Relaxed structures from a DFT study of monolayer WSe2 on a polar monolayer of α-In2Se3-type Ga2Se3; 2×2 on √3×√3 cells, rotated by 30°, the polar layer strained to fit

They can include metastable forms, forms that only their symmetry keeps from distorting, and reference structures, such as a clean host or a free molecule. Many lattices were held, and may come from another functional.

A free-standing sheet (2 Se and 1 W atoms), relaxed in r2SCAN+rVV10 with the lattice free:
3
Lattice="2.8606 -1.6516 0 2.8606 1.6516 0 0 0 18" pbc="T T F"
Se 0 0 7.333
W 1.907 0 9
Se 0 0 10.667

A free-standing sheet (2 Se and 1 W atoms), relaxed in rev-vdW-DF2 with the lattice free:
3
Lattice="2.857 -1.6495 0 2.857 1.6495 0 0 0 18" pbc="T T F"
Se 0 0 7.314
W 1.905 0 9
Se 0 0 10.686

A free-standing sheet (2 Ga and 3 Se atoms), relaxed in rev-vdW-DF2:
5
Lattice="3.299 -1.9046 0 3.299 1.9046 0 0 0 21" pbc="T T F"
Se 0 0 7.319
Ga 2.199 0 8.473
Se 2.199 0 10.826
Ga 4.399 0 12.427
Se 0 0 13.681

A free-standing sheet (6 Ga, 17 Se and 4 W atoms), loosely relaxed in rev-vdW-DF2:
27
Lattice="5.7139 -3.299 0 5.7139 3.299 0 0 0 27" pbc="T T F"
Se 7.617 -2.199 6.91
Se 5.716 1.101 6.91
Se 9.524 1.098 6.91
Ga 0 0 8.065
Ga 3.809 0 8.06
Ga 7.619 0 8.064
Se 0 0 10.423
Se 3.809 0 10.412
Se 7.619 0 10.421
Ga 1.904 -1.1 12.016
Ga 5.714 -1.1 12.016
Ga 3.809 2.199 12.016
Se 3.808 -2.193 13.276
Se 1.91 1.098 13.276
Se 5.709 1.096 13.276
Se 6.658 -1.645 16.702
Se 3.809 0 16.692
Se 9.523 -0.01 16.702
Se 6.675 1.654 16.702
W 2.863 -1.651 18.386
W 0 0 18.389
W 5.712 0.006 18.386
W 2.853 1.645 18.386
Se 6.663 -1.647 20.073
Se 3.809 0 20.073
Se 9.523 -0.004 20.073
Se 6.67 1.651 20.073

A free-standing sheet (6 Ga, 17 Se and 4 W atoms), loosely relaxed in rev-vdW-DF2:
27
Lattice="5.7139 -3.299 0 5.7139 3.299 0 0 0 27" pbc="T T F"
Se 0 0 6.893
Se 3.809 0 6.905
Se 7.619 0 6.894
Ga 5.718 -1.102 8.05
Ga 9.523 -1.095 8.05
Ga 7.615 2.197 8.05
Se 1.906 -1.1 10.406
Se 5.713 -1.099 10.406
Se 3.809 2.198 10.406
Ga 7.61 -2.195 12.004
Ga 5.722 1.105 12.004
Ga 9.524 1.09 12.004
Se 3.809 0 13.239
Se 0 0 13.276
Se 7.619 0 13.275
Se 6.666 -1.65 16.69
Se 3.809 0 16.709
Se 9.524 0 16.69
Se 6.666 1.65 16.69
W 8.569 -1.647 18.383
W 0 0 18.379
W 5.717 0 18.383
W 8.57 1.647 18.383
Se 6.666 -1.65 20.069
Se 3.809 0 20.069
Se 9.524 0 20.069
Se 6.666 1.65 20.069

A free-standing sheet (6 Ga, 17 Se and 4 W atoms), relaxed in r2SCAN+rVV10:
27
Lattice="5.7213 -3.3032 0 5.7213 3.3032 0 0 0 27" pbc="T T F"
Se 1.908 -1.101 6.944
Se 5.72 -1.1 6.944
Se 3.814 2.201 6.944
Ga 7.626 -2.201 8.059
Ga 5.723 1.103 8.059
Ga 9.536 1.098 8.059
Se 7.625 -2.2 10.385
Se 5.725 1.103 10.385
Se 9.536 1.097 10.385
Ga 0 0 11.988
Ga 3.814 0 11.955
Ga 7.628 0 11.987
Se 1.918 -1.095 13.2
Se 5.711 -1.094 13.2
Se 3.814 2.19 13.2
Se 6.683 -1.656 16.717
Se 3.814 0 16.709
Se 9.535 0.009 16.717
Se 6.667 1.647 16.717
W 2.857 -1.648 18.382
W 0 0 18.384
W 5.72 -0.005 18.382
W 2.865 1.653 18.382
Se 6.678 -1.653 20.05
Se 3.814 0 20.05
Se 9.535 0.004 20.05
Se 6.672 1.649 20.05

A free-standing sheet (6 Ga, 17 Se and 4 W atoms), loosely relaxed in rev-vdW-DF2:
27
Lattice="5.7139 -3.299 0 5.7139 3.299 0 0 0 27" pbc="T T F"
Se 1.906 -1.099 6.878
Se 5.713 -1.099 6.878
Se 3.809 2.198 6.878
Ga 0 0 8.131
Ga 3.809 0 8.133
Ga 7.619 0 8.131
Se 7.617 -2.199 9.733
Se 5.716 1.101 9.733
Se 9.523 1.098 9.733
Ga 7.617 -2.199 12.087
Ga 5.715 1.1 12.087
Ga 9.523 1.098 12.087
Se 1.909 -1.098 13.244
Se 5.71 -1.097 13.244
Se 3.809 2.194 13.244
Se 6.675 -1.654 16.741
Se 3.809 0 16.731
Se 9.523 0.01 16.741
Se 6.658 1.644 16.741
W 2.853 -1.645 18.426
W 0 0 18.428
W 5.712 -0.005 18.426
W 2.862 1.651 18.426
Se 6.67 -1.651 20.113
Se 3.809 0 20.113
Se 9.522 0.004 20.113
Se 6.663 1.647 20.113

A free-standing sheet (6 Ga, 17 Se and 4 W atoms), loosely relaxed in rev-vdW-DF2:
27
Lattice="5.7139 -3.299 0 5.7139 3.299 0 0 0 27" pbc="T T F"
Se 0 0 6.861
Se 3.809 0 6.869
Se 7.619 0 6.861
Ga 7.616 -2.198 8.117
Ga 5.716 1.101 8.117
Ga 9.523 1.097 8.117
Se 5.717 -1.102 9.718
Se 9.523 -1.096 9.718
Se 7.615 2.198 9.718
Ga 5.722 -1.105 12.072
Ga 9.524 -1.09 12.072
Ga 7.61 2.195 12.072
Se 0 0 13.243
Se 3.809 0 13.202
Se 7.619 0 13.241
Se 6.666 -1.65 16.733
Se 3.809 0 16.748
Se 9.524 0 16.733
Se 6.666 1.65 16.733
W 8.57 -1.648 18.425
W 0 0 18.422
W 5.716 0 18.425
W 8.57 1.647 18.425
Se 6.666 -1.65 20.11
Se 3.809 0 20.111
Se 9.524 0 20.11
Se 6.666 1.65 20.11

A free-standing sheet (6 Ga, 17 Se and 4 W atoms), relaxed in r2SCAN+rVV10:
27
Lattice="5.7213 -3.3032 0 5.7213 3.3032 0 0 0 27" pbc="T T F"
Se 7.627 -2.201 6.921
Se 5.723 1.102 6.921
Se 9.536 1.099 6.921
Ga 1.907 -1.101 8.142
Ga 5.721 -1.101 8.142
Ga 3.814 2.202 8.142
Se 0 0 9.74
Se 3.814 0 9.726
Se 7.628 0 9.739
Ga 3.814 0 12.05
Ga 0 0 12.067
Ga 7.628 0 12.065
Se 3.813 -2.192 13.176
Se 1.916 1.097 13.176
Se 5.713 1.095 13.176
Se 6.667 -1.647 16.745
Se 3.814 0 16.738
Se 9.535 -0.009 16.745
Se 6.682 1.656 16.745
W 2.865 -1.653 18.411
W 0 0 18.412
W 5.72 0.004 18.411
W 2.857 1.648 18.411
Se 6.672 -1.649 20.078
Se 3.814 0 20.078
Se 9.535 -0.004 20.078
Se 6.678 1.653 20.078

A free-standing sheet (6 Ga, 17 Se and 4 W atoms), relaxed in rev-vdW-DF2:
27
Lattice="5.7139 -3.299 0 5.7139 3.299 0 0 0 27" pbc="T T F"
Se 1.906 -1.099 6.915
Se 5.713 -1.099 6.915
Se 3.809 2.198 6.915
Ga 7.617 -2.199 8.068
Ga 5.715 1.101 8.068
Ga 9.524 1.098 8.068
Se 7.613 -2.196 10.423
Se 5.72 1.103 10.423
Se 9.523 1.093 10.423
Ga 0 0 12.041
Ga 3.809 0 11.986
Ga 7.619 0 12.039
Se 1.921 -1.091 13.281
Se 5.698 -1.09 13.281
Se 3.809 2.181 13.281
Se 6.675 -1.654 16.696
Se 3.809 0 16.687
Se 9.523 0.01 16.696
Se 6.658 1.644 16.696
W 2.852 -1.645 18.38
W 0 0 18.381
W 5.712 -0.006 18.38
W 2.863 1.651 18.38
Se 6.671 -1.652 20.067
Se 3.809 0 20.068
Se 9.523 0.005 20.067
Se 6.662 1.646 20.067

A free-standing sheet (6 Ga, 17 Se and 4 W atoms), relaxed in rev-vdW-DF2:
27
Lattice="5.7139 -3.299 0 5.7139 3.299 0 0 0 27" pbc="T T F"
Se 7.617 -2.199 6.882
Se 5.715 1.101 6.882
Se 9.523 1.098 6.882
Ga 1.904 -1.1 8.136
Ga 5.714 -1.1 8.136
Ga 3.809 2.199 8.136
Se 0 0 9.744
Se 3.809 0 9.726
Se 7.619 0 9.741
Ga 0 0 12.099
Ga 3.809 0 12.077
Ga 7.619 0 12.096
Se 3.808 -2.187 13.248
Se 1.916 1.095 13.248
Se 5.704 1.092 13.248
Se 6.658 -1.644 16.736
Se 3.809 0 16.727
Se 9.523 -0.01 16.736
Se 6.675 1.654 16.736
W 2.862 -1.651 18.421
W 0 0 18.423
W 5.713 0.005 18.421
W 2.853 1.646 18.421
Se 6.663 -1.647 20.108
Se 3.809 0 20.108
Se 9.523 -0.004 20.108
Se 6.67 1.651 20.108

A free-standing sheet (2 Se and 1 W atoms), relaxed in optB86b-vdW with the lattice free:
3
Lattice="2.855 -1.6483 0 2.855 1.6483 0 0 0 18" pbc="T T F"
Se 0 0 7.313
W 1.903 0 9
Se 0 0 10.687

A free-standing sheet (2 Ga and 3 Se atoms), relaxed in optB86b-vdW:
5
Lattice="3.2967 -1.9033 0 3.2967 1.9033 0 0 0 21" pbc="T T F"
Se 0 0 7.323
Ga 2.198 0 8.476
Se 2.198 0 10.826
Ga 4.396 0 12.425
Se 0 0 13.678

A free-standing sheet (6 Ga, 17 Se and 4 W atoms), relaxed in optB86b-vdW:
27
Lattice="5.71 -3.2967 0 5.71 3.2967 0 0 0 27" pbc="T T F"
Se 1.904 -1.099 6.912
Se 5.709 -1.098 6.912
Se 3.806 2.197 6.912
Ga 7.612 -2.197 8.065
Ga 5.711 1.1 8.065
Ga 9.517 1.097 8.065
Se 7.609 -2.195 10.418
Se 5.715 1.102 10.418
Se 9.517 1.093 10.418
Ga 0 0 12.028
Ga 3.807 0 11.988
Ga 7.613 0 12.027
Se 1.917 -1.092 13.273
Se 5.697 -1.091 13.273
Se 3.806 2.182 13.273
Se 6.671 -1.653 16.698
Se 3.807 0 16.689
Se 9.516 0.01 16.698
Se 6.653 1.643 16.698
W 2.851 -1.644 18.383
W 0 0 18.384
W 5.708 -0.006 18.383
W 2.861 1.65 18.383
Se 6.666 -1.651 20.071
Se 3.807 0 20.071
Se 9.516 0.005 20.071
Se 6.657 1.645 20.071

A free-standing sheet (6 Ga, 17 Se and 4 W atoms), relaxed in optB86b-vdW:
27
Lattice="5.71 -3.2967 0 5.71 3.2967 0 0 0 27" pbc="T T F"
Se 7.612 -2.197 6.883
Se 5.711 1.1 6.883
Se 9.517 1.097 6.883
Ga 1.903 -1.099 8.136
Ga 5.71 -1.099 8.136
Ga 3.807 2.198 8.136
Se 0 0 9.741
Se 3.807 0 9.724
Se 7.613 0 9.739
Ga 0 0 12.094
Ga 3.807 0 12.072
Ga 7.613 0 12.091
Se 3.805 -2.186 13.242
Se 1.914 1.094 13.242
Se 5.7 1.092 13.242
Se 6.654 -1.643 16.734
Se 3.807 0 16.726
Se 9.516 -0.01 16.734
Se 6.67 1.653 16.734
W 2.86 -1.65 18.42
W 0 0 18.422
W 5.709 0.005 18.42
W 2.851 1.644 18.42
Se 6.658 -1.646 20.107
Se 3.807 0 20.107
Se 9.516 -0.004 20.107
Se 6.666 1.65 20.107
